Relaxed structures from a DFT study of pyridine adsorbed on amorphous Al2O3 with 7.2 F per nm²

They can include metastable forms and reference structures, such as a clean host or a free molecule. Learned potentials proposed many of the starting structures, and made any amorphous part.

A slab (Al36C5F8H11NO53), relaxed in r2SCAN+rVV10 with the first 52 atoms held:
114
Lattice="10.3634 0 0 -0.0736 10.699 0 0 0 32" pbc="T T F"
H 0.559 4.656 5
H 9.607 0.713 5.199
H 5.632 10.403 5.731
O 0.467 5.129 5.829
O 9.748 10.666 5.761
H 9.216 6.821 6.071
O 5.081 10.394 6.52
H 5.85 3.325 6.611
H 1.074 0.032 6.696
O 8.667 6.339 6.703
O 9.895 2.857 6.856
O 7.309 9.059 6.923
O 7.394 1.112 7.008
O 5.21 2.731 7.013
O 2.407 3.369 7.13
Al 9.449 4.684 7.081
Al 1.776 5.05 7.104
O 2.843 6.349 7.106
Al 8.641 10.293 7.097
O 1.708 0.529 7.281
Al 1.059 2.227 7.485
Al 5.694 1.061 7.626
O 7.882 4.029 7.639
O 9.609 8.793 7.656
Al 8.473 2.212 7.85
Al 5.698 9.097 7.78
Al 8.071 7.673 7.858
O 3.776 9.044 8.201
Al 3.864 3.176 8.336
O 0.419 4.942 8.326
O 9.387 0.712 8.424
Al 3.141 7.388 8.432
O 4.031 1.361 8.509
O 6.329 7.542 8.528
Al 2.936 10.63 8.5
O 5.972 10.427 8.972
Al 6.879 4.149 9.114
O 0.801 2.328 9.245
O 5.134 4.168 9.174
Al 10.305 8.272 9.16
O 1.593 7.613 9.329
O 9.011 7.104 9.36
O 7.605 2.534 9.503
O 2.728 4.054 9.619
Al 0.226 0.58 9.739
O 4.096 6.629 9.674
Al 0.954 4.024 9.782
O 1.936 10.629 9.955
O 7.274 5.504 10.122
Al 5.875 6.843 10.183
O 9.971 9.604 10.252
Al 4.009 4.947 10.604
Al 8.878 5.94 10.708
Al 5.89 10.095 10.682
O 10.068 4.598 10.891
Al 8.131 1.845 11.044
Al 1.992 7.236 11.041
O 9.808 1.266 11.23
O 6.34 8.38 11.209
O 7.006 0.571 11.47
O 2.488 5.625 11.534
O 5.217 5.717 11.64
O 0.311 7.436 11.652
Al 2.597 10.428 11.685
O 4.456 10.552 11.66
Al 10.079 9.136 11.902
O 2.773 8.527 11.98
O 8.046 3.239 12.117
O 2.288 1.429 12.325
O 5.206 2.495 12.304
O 8.618 5.91 12.523
O 0.901 10.179 12.591
Al 9.537 4.29 12.724
Al 0.441 1.195 12.754
Al 5.737 0.697 12.933
Al 7.058 8.481 12.949
O 8.841 8.522 12.946
F 0.394 2.992 12.962
Al 3.603 2.327 13.055
Al 6.627 3.172 13.188
Al 2.265 5.219 13.274
Al 9.963 6.95 13.339
Al 5.154 5.962 13.373
O 0.554 5.427 13.474
O 3.192 3.859 13.617
Al 2.768 8.131 13.72
O 6.603 9.998 13.671
O 6.487 7.068 13.823
O 3.48 6.514 13.854
O 6.162 4.642 13.998
F 4.261 1.024 14.057
O 9.504 1.145 14.057
O 6.805 1.689 14.09
F 1.069 7.869 14.148
O 8.72 4.09 14.416
Al 7.647 5.643 14.431
Al 7.897 0.392 14.648
F 3.429 9.287 14.67
F 9.035 6.752 14.855
Al 9.426 2.623 15.135
F 8.149 9.93 15.812
F 0.525 2.921 15.851
F 8.294 1.843 16.162
N 7.129 5.756 16.346
H 6.714 3.732 16.433
H 7.488 7.801 16.427
C 6.721 4.655 16.999
C 7.152 6.937 16.99
C 6.33 4.693 18.323
C 6.762 7.047 18.312
H 6.014 3.781 18.81
H 6.788 8.017 18.79
C 6.347 5.91 18.991
H 6.037 5.971 20.027

A slab (Al36C5F8H11NO53), relaxed in r2SCAN+rVV10 with the first 52 atoms held:
114
Lattice="10.3634 0 0 -0.0736 10.699 0 0 0 32" pbc="T T F"
H 0.559 4.656 5
H 9.607 0.713 5.199
H 5.632 10.403 5.731
O 0.467 5.129 5.829
O 9.748 10.666 5.761
H 9.216 6.821 6.071
O 5.081 10.394 6.52
H 5.85 3.325 6.611
H 1.074 0.032 6.696
O 8.667 6.339 6.703
O 9.895 2.857 6.856
O 7.309 9.059 6.923
O 7.394 1.112 7.008
O 5.21 2.731 7.013
O 2.407 3.369 7.13
Al 9.449 4.684 7.081
Al 1.776 5.05 7.104
O 2.843 6.349 7.106
Al 8.641 10.293 7.097
O 1.708 0.529 7.281
Al 1.059 2.227 7.485
Al 5.694 1.061 7.626
O 7.882 4.029 7.639
O 9.609 8.793 7.656
Al 8.473 2.212 7.85
Al 5.698 9.097 7.78
Al 8.071 7.673 7.858
O 3.776 9.044 8.201
Al 3.864 3.176 8.336
O 0.419 4.942 8.326
O 9.387 0.712 8.424
Al 3.141 7.388 8.432
O 4.031 1.361 8.509
O 6.329 7.542 8.528
Al 2.936 10.63 8.5
O 5.972 10.427 8.972
Al 6.879 4.149 9.114
O 0.801 2.328 9.245
O 5.134 4.168 9.174
Al 10.305 8.272 9.16
O 1.593 7.613 9.329
O 9.011 7.104 9.36
O 7.605 2.534 9.503
O 2.728 4.054 9.619
Al 0.226 0.58 9.739
O 4.096 6.629 9.674
Al 0.954 4.024 9.782
O 1.936 10.629 9.955
O 7.274 5.504 10.122
Al 5.875 6.843 10.183
O 9.971 9.604 10.252
Al 4.009 4.947 10.604
Al 8.878 5.94 10.708
Al 5.89 10.096 10.682
O 10.068 4.598 10.891
Al 8.131 1.846 11.044
Al 1.992 7.236 11.042
O 9.807 1.266 11.23
O 6.34 8.381 11.208
O 7.005 0.572 11.47
O 2.488 5.625 11.534
O 5.218 5.716 11.64
O 0.312 7.437 11.653
Al 2.597 10.429 11.686
O 4.456 10.553 11.66
Al 10.079 9.136 11.902
O 2.773 8.528 11.981
O 8.046 3.239 12.119
O 2.288 1.43 12.326
O 5.205 2.495 12.305
O 8.618 5.911 12.522
O 0.9 10.18 12.593
Al 9.537 4.291 12.724
Al 0.44 1.196 12.755
Al 5.736 0.698 12.933
Al 7.058 8.482 12.946
O 8.841 8.524 12.946
F 0.393 2.993 12.962
Al 3.602 2.327 13.056
Al 6.626 3.174 13.19
Al 2.265 5.219 13.274
Al 9.963 6.951 13.339
Al 5.154 5.963 13.372
O 0.554 5.428 13.474
O 3.191 3.86 13.618
Al 2.768 8.131 13.721
O 6.603 9.998 13.67
O 6.487 7.069 13.819
O 3.48 6.514 13.854
O 6.162 4.644 13.999
F 4.26 1.024 14.057
O 9.502 1.147 14.059
O 6.803 1.69 14.091
F 1.069 7.87 14.149
O 8.719 4.093 14.418
Al 7.647 5.644 14.432
Al 7.896 0.393 14.645
F 3.43 9.287 14.671
F 9.035 6.753 14.855
Al 9.425 2.626 15.138
F 0.528 2.922 15.846
F 8.144 9.938 15.817
F 8.292 1.855 16.168
N 7.108 5.784 16.34
H 7.458 7.833 16.378
H 6.701 3.761 16.47
C 6.681 4.7 17.009
C 7.102 6.983 16.951
C 6.234 4.776 18.314
C 6.657 7.131 18.252
H 6.659 8.115 18.7
H 5.901 3.878 18.815
C 6.216 6.013 18.945
H 5.86 6.103 19.964

A slab (Al36C5F8H11NO53), relaxed in r2SCAN+rVV10 with the first 52 atoms held:
114
Lattice="10.3634 0 0 -0.0736 10.699 0 0 0 32" pbc="T T F"
H 0.559 4.656 5
H 9.607 0.713 5.199
H 5.632 10.403 5.731
O 0.467 5.129 5.829
O 9.748 10.666 5.761
H 9.216 6.821 6.071
O 5.081 10.394 6.52
H 5.85 3.325 6.611
H 1.074 0.032 6.696
O 8.667 6.339 6.703
O 9.895 2.857 6.856
O 7.309 9.059 6.923
O 7.394 1.112 7.008
O 5.21 2.731 7.013
O 2.407 3.369 7.13
Al 9.449 4.684 7.081
Al 1.776 5.05 7.104
O 2.843 6.349 7.106
Al 8.641 10.293 7.097
O 1.708 0.529 7.281
Al 1.059 2.227 7.485
Al 5.694 1.061 7.626
O 7.882 4.029 7.639
O 9.609 8.793 7.656
Al 8.473 2.212 7.85
Al 5.698 9.097 7.78
Al 8.071 7.673 7.858
O 3.776 9.044 8.201
Al 3.864 3.176 8.336
O 0.419 4.942 8.326
O 9.387 0.712 8.424
Al 3.141 7.388 8.432
O 4.031 1.361 8.509
O 6.329 7.542 8.528
Al 2.936 10.63 8.5
O 5.972 10.427 8.972
Al 6.879 4.149 9.114
O 0.801 2.328 9.245
O 5.134 4.168 9.174
Al 10.305 8.272 9.16
O 1.593 7.613 9.329
O 9.011 7.104 9.36
O 7.605 2.534 9.503
O 2.728 4.054 9.619
Al 0.226 0.58 9.739
O 4.096 6.629 9.674
Al 0.954 4.024 9.782
O 1.936 10.629 9.955
O 7.274 5.504 10.122
Al 5.875 6.843 10.183
O 9.971 9.604 10.252
Al 4.009 4.947 10.604
Al 8.878 5.94 10.708
Al 5.89 10.096 10.682
O 10.068 4.598 10.891
Al 8.131 1.846 11.044
Al 1.993 7.236 11.041
O 9.807 1.266 11.23
O 6.34 8.381 11.208
O 7.005 0.572 11.47
O 2.488 5.625 11.534
O 5.218 5.716 11.64
O 0.312 7.436 11.652
Al 2.597 10.428 11.686
O 4.456 10.553 11.66
Al 10.079 9.136 11.902
O 2.774 8.527 11.98
O 8.046 3.239 12.118
O 2.288 1.43 12.325
O 5.206 2.496 12.305
O 8.618 5.911 12.522
O 0.901 10.18 12.592
Al 9.537 4.29 12.724
Al 0.44 1.196 12.754
Al 5.737 0.698 12.933
Al 7.058 8.482 12.948
O 8.841 8.523 12.946
F 0.394 2.993 12.962
Al 3.603 2.327 13.056
Al 6.627 3.174 13.19
Al 2.265 5.219 13.274
Al 9.963 6.951 13.338
Al 5.155 5.963 13.373
O 0.555 5.427 13.473
O 3.192 3.859 13.617
Al 2.768 8.131 13.72
O 6.604 9.998 13.671
O 6.488 7.069 13.821
O 3.481 6.514 13.854
O 6.162 4.643 14
F 4.261 1.024 14.057
O 9.504 1.147 14.058
O 6.804 1.69 14.09
F 1.069 7.87 14.148
O 8.72 4.092 14.417
Al 7.647 5.644 14.432
Al 7.897 0.393 14.647
F 3.43 9.288 14.67
F 9.037 6.753 14.854
Al 9.425 2.625 15.137
F 8.148 9.934 15.815
F 0.525 2.923 15.85
F 8.293 1.849 16.164
N 7.125 5.776 16.345
H 7.484 7.822 16.395
H 6.711 3.753 16.463
C 6.713 4.686 17.013
C 7.143 6.967 16.969
C 6.31 4.747 18.334
C 6.742 7.101 18.286
H 6.765 8.079 18.746
H 5.99 3.844 18.834
C 6.321 5.976 18.98
H 6.003 6.054 20.012

A slab (Al36C5F8H11NO53), relaxed in r2SCAN+rVV10 with the first 52 atoms held:
114
Lattice="10.3634 0 0 -0.0736 10.699 0 0 0 32" pbc="T T F"
H 0.559 4.656 5
H 9.607 0.713 5.199
H 5.632 10.403 5.731
O 0.467 5.129 5.829
O 9.748 10.666 5.761
H 9.216 6.821 6.071
O 5.081 10.394 6.52
H 5.85 3.325 6.611
H 1.074 0.032 6.696
O 8.667 6.339 6.703
O 9.895 2.857 6.856
O 7.309 9.059 6.923
O 7.394 1.112 7.008
O 5.21 2.731 7.013
O 2.407 3.369 7.13
Al 9.449 4.684 7.081
Al 1.776 5.05 7.104
O 2.843 6.349 7.106
Al 8.641 10.293 7.097
O 1.708 0.529 7.281
Al 1.059 2.227 7.485
Al 5.694 1.061 7.626
O 7.882 4.029 7.639
O 9.609 8.793 7.656
Al 8.473 2.212 7.85
Al 5.698 9.097 7.78
Al 8.071 7.673 7.858
O 3.776 9.044 8.201
Al 3.864 3.176 8.336
O 0.419 4.942 8.326
O 9.387 0.712 8.424
Al 3.141 7.388 8.432
O 4.031 1.361 8.509
O 6.329 7.542 8.528
Al 2.936 10.63 8.5
O 5.972 10.427 8.972
Al 6.879 4.149 9.114
O 0.801 2.328 9.245
O 5.134 4.168 9.174
Al 10.305 8.272 9.16
O 1.593 7.613 9.329
O 9.011 7.104 9.36
O 7.605 2.534 9.503
O 2.728 4.054 9.619
Al 0.226 0.58 9.739
O 4.096 6.629 9.674
Al 0.954 4.024 9.782
O 1.936 10.629 9.955
O 7.274 5.504 10.122
Al 5.875 6.843 10.183
O 9.971 9.604 10.252
Al 4.009 4.947 10.604
Al 8.878 5.94 10.708
Al 5.89 10.095 10.682
O 10.068 4.598 10.891
Al 8.131 1.845 11.044
Al 1.992 7.236 11.041
O 9.808 1.266 11.23
O 6.34 8.38 11.209
O 7.006 0.571 11.47
O 2.488 5.625 11.534
O 5.218 5.717 11.64
O 0.312 7.436 11.652
Al 2.597 10.428 11.686
O 4.456 10.552 11.66
Al 10.079 9.136 11.902
O 2.773 8.527 11.98
O 8.047 3.239 12.118
O 2.288 1.429 12.325
O 5.206 2.495 12.304
O 8.618 5.91 12.523
O 0.901 10.179 12.592
Al 9.538 4.29 12.724
Al 0.441 1.195 12.754
Al 5.737 0.697 12.933
Al 7.058 8.482 12.949
O 8.841 8.522 12.946
F 0.394 2.993 12.962
Al 3.603 2.327 13.055
Al 6.627 3.173 13.188
Al 2.265 5.219 13.274
Al 9.963 6.95 13.339
Al 5.155 5.963 13.373
O 0.555 5.427 13.474
O 3.192 3.859 13.617
Al 2.768 8.131 13.72
O 6.603 9.998 13.671
O 6.487 7.068 13.822
O 3.481 6.514 13.854
O 6.162 4.642 13.998
F 4.261 1.025 14.057
O 9.504 1.146 14.058
O 6.804 1.689 14.09
F 1.069 7.87 14.148
O 8.72 4.09 14.417
Al 7.647 5.643 14.43
Al 7.897 0.392 14.648
F 3.429 9.288 14.67
F 9.036 6.752 14.855
Al 9.425 2.624 15.136
F 8.149 9.931 15.813
F 0.524 2.921 15.851
F 8.293 1.845 16.163
N 7.124 5.763 16.344
H 6.711 3.74 16.443
H 7.48 7.809 16.412
C 6.709 4.668 17.001
C 7.137 6.95 16.978
C 6.299 4.717 18.319
C 6.729 7.072 18.294
H 5.977 3.809 18.809
H 6.747 8.045 18.763
C 6.304 5.94 18.976
H 5.977 6.011 20.006
